Relaxed crystal structures

KTlTe3 (Cc), relaxed in r2SCAN+rVV10:
{"group": "Cc", "cell": {"a": 13.386, "b": 6.564, "c": 8.124, "beta": 106.19}, "sites": [["Tl", "4a", 0.107, 0.1764, 0.449], ["K", "4a", 0.8899, 0.8552, 0.5511], ["Te", "4a", -0.0119, 0.6446, 0.2339], ["Te", "4a", 0.1684, 0.3451, 0.0575], ["Te", "4a", 0.8081, 0.6419, 0.9071]]}

KTlTe2 (P-6m2), relaxed in r2SCAN+rVV10:
{"group": "P-6m2", "cell": {"a": 5.478, "c": 6.273}, "sites": [["Tl", "1c", "1/3", "2/3", 0], ["K", "1f", "2/3", "1/3", 0.5], ["Te", "2g", 0, 0, 0.2215]]}

KTlTe3 (Imm2), relaxed in r2SCAN+rVV10:
{"group": "Imm2", "cell": {"a": 4.305, "b": 8.306, "c": 9.772}, "sites": [["K", "2a", 0, 0, 0.302], ["Tl", "2a", 0, 0, 0.7182], ["Te", "2b", 0, 0.5, 0.5076], ["Te", "4d", 0, 0.2604, 0.0126]]}

CsTlTe3 (Imm2), relaxed in r2SCAN+rVV10:
{"group": "Imm2", "cell": {"a": 4.329, "b": 8.445, "c": 10.539}, "sites": [["Cs", "2a", 0, 0, 0.302], ["Tl", "2a", 0, 0, 0.7234], ["Te", "2b", 0, 0.5, 0.5026], ["Te", "4d", 0, 0.2548, 0.0137]]}

CsTlTe3 (Pmmn), relaxed in r2SCAN+rVV10:
{"group": "Pmmn", "origin": 1, "cell": {"a": 4.39, "b": 8.551, "c": 10.151}, "sites": [["Cs", "2a", 0, 0, 0.545], ["Tl", "2a", 0, 0, 0.9518], ["Te", "2b", 0, 0.5, 0.7731], ["Te", "4e", 0, 0.2495, 0.2211]]}

RbTlTe3 (Cm), relaxed in r2SCAN+rVV10:
{"group": "Cm", "cell": {"a": 13.107, "b": 4.328, "c": 8.291, "beta": 129.12}, "sites": [["Rb", "2a", 0.302, 0, 0.32], ["Tl", "2a", 0.7208, 0, 0.7161], ["Te", "2a", 0.5064, 0, -0.0117], ["Te", "2a", 0.0367, 0, 0.7589], ["Te", "2a", 0.9896, 0, 0.2279]]}

KTlTe3 (C2/c), relaxed in r2SCAN+rVV10:
{"group": "C2/c", "cell": {"a": 9.375, "b": 9.793, "c": 8.578, "beta": 117.21}, "sites": [["K", "4e", 0, 0.2901, 0.25], ["Tl", "4e", 0, 0.708, 0.25], ["Te", "4a", 0, 0, 0], ["Te", "8f", 0.2602, 0.9963, 0.3803]]}

RbTlTe3 (C2/c), relaxed in r2SCAN+rVV10:
{"group": "C2/c", "cell": {"a": 9.505, "b": 10.043, "c": 8.65, "beta": 117.58}, "sites": [["Rb", "4e", 0, 0.2918, 0.25], ["Tl", "4e", 0, 0.71, 0.25], ["Te", "4a", 0, 0, 0], ["Te", "8f", 0.2552, 0.99, 0.3802]]}

RbTlTe3 (Imm2), relaxed in r2SCAN:
{"group": "Imm2", "cell": {"a": 4.354, "b": 8.474, "c": 10.232}, "sites": [["Rb", "2a", 0, 0, 0.302], ["Tl", "2a", 0, 0, 0.7215], ["Te", "2b", 0, 0.5, 0.5042], ["Te", "4d", 0, 0.2543, 0.0112]]}

KTlTe3 (Imm2), relaxed in r2SCAN:
{"group": "Imm2", "cell": {"a": 4.331, "b": 8.389, "c": 9.946}, "sites": [["K", "2a", 0, 0, 0.302], ["Tl", "2a", 0, 0, 0.7199], ["Te", "2b", 0, 0.5, 0.5081], ["Te", "4d", 0, 0.258, 0.0126]]}

KTlTe3 (P1), relaxed in r2SCAN:
{"group": "P1", "cell": {"a": 7.666, "b": 4.8, "c": 6.236, "alpha": 71.54, "beta": 118.09, "gamma": 107.16}, "sites": [["K", "1a", 0.223, 0.403, 0.452], ["Tl", "1a", 0.8143, 0.643, 0.491], ["Te", "1a", -0.0076, 0.0276, -0.0451], ["Te", "1a", 0.371, 0.7474, 0.9519], ["Te", "1a", 0.6849, 0.2398, -0.0288]]}
